Relaxed structures: Fm-3m PbSe(100) on P63mc AlN(10-10)

5 cells of PbSe(100) on 6 of AlN(10-10), with [001] along [1-210]; the film is strained by +0.9% and −2.9% in the plane and +0.5% along its normal. The learned potential PET-MAD placed the film on the substrate, for up to three pairs of terminations. DFT then relaxed up to 6 Å on each side of the interface, with the rest of the substrate held and the rest of the film rigid, and the same atoms of each slab alone.

The strained slab of Fm-3m PbSe(100) alone (40 Pb and 40 Se atoms), relaxed in r2SCAN+rVV10:
80
Lattice="-6.2031 0 0 -3.1016 -14.9154 0 0 0 34.56" pbc="T T F"
Se -4.884 -12.952 6.537
Se -7.962 -9.97 6.536
Se -4.866 -6.985 6.536
Se -1.775 -4.003 6.537
Se -4.887 -1.02 6.537
Pb -8.062 -12.955 6.582
Pb -4.98 -9.97 6.58
Pb -1.872 -6.986 6.581
Pb -4.968 -4.002 6.58
Pb -1.859 -1.02 6.581
Se -8.001 -12.953 9.487
Pb -4.915 -12.953 9.469
Pb -8.011 -9.97 9.472
Se -4.9 -9.97 9.489
Pb -4.91 -6.987 9.47
Se -1.796 -6.987 9.489
Se -4.901 -4.004 9.487
Pb -1.812 -4.005 9.47
Pb -4.916 -1.021 9.469
Se -1.801 -1.021 9.487
Pb -8.018 -12.95 12.647
Se -4.917 -12.95 12.647
Se -8.018 -9.967 12.647
Pb -4.917 -9.967 12.647
Se -4.917 -6.983 12.647
Pb -1.815 -6.983 12.647
Pb -4.917 -4 12.647
Se -1.815 -4 12.647
Se -4.917 -1.017 12.647
Pb -1.815 -1.017 12.647
Se -8.018 -12.95 15.736
Pb -4.917 -12.95 15.736
Pb -8.018 -9.967 15.736
Se -4.917 -9.967 15.736
Pb -4.917 -6.983 15.736
Se -1.815 -6.983 15.736
Se -4.917 -4 15.736
Pb -1.815 -4 15.736
Pb -4.917 -1.017 15.736
Se -1.815 -1.017 15.736
Pb -8.018 -12.95 18.823
Se -4.917 -12.95 18.823
Se -8.018 -9.967 18.823
Pb -4.917 -9.967 18.823
Se -4.917 -6.983 18.823
Pb -1.815 -6.983 18.823
Pb -4.917 -4 18.823
Se -1.815 -4 18.823
Se -4.917 -1.017 18.823
Pb -1.815 -1.017 18.823
Se -8.018 -12.95 21.912
Pb -4.917 -12.95 21.912
Pb -8.018 -9.967 21.912
Se -4.917 -9.967 21.912
Pb -4.917 -6.983 21.912
Se -1.815 -6.983 21.912
Se -4.917 -4 21.912
Pb -1.815 -4 21.912
Pb -4.917 -1.017 21.912
Se -1.815 -1.017 21.912
Pb -8.012 -12.953 25.125
Se -4.912 -12.955 25.105
Se -8.013 -9.972 25.105
Pb -4.911 -9.97 25.125
Se -4.912 -6.988 25.105
Pb -1.809 -6.987 25.125
Pb -4.911 -4.003 25.125
Se -1.81 -4.005 25.105
Se -4.912 -1.022 25.105
Pb -1.809 -1.02 25.125
Se -8.016 -12.956 28.03
Pb -4.926 -12.955 27.994
Pb -8.027 -9.972 27.994
Se -4.914 -9.973 28.03
Pb -4.926 -6.988 27.994
Se -1.812 -6.99 28.03
Se -4.914 -4.007 28.03
Pb -1.824 -4.005 27.994
Pb -4.926 -1.022 27.994
Se -1.812 -1.024 28.03
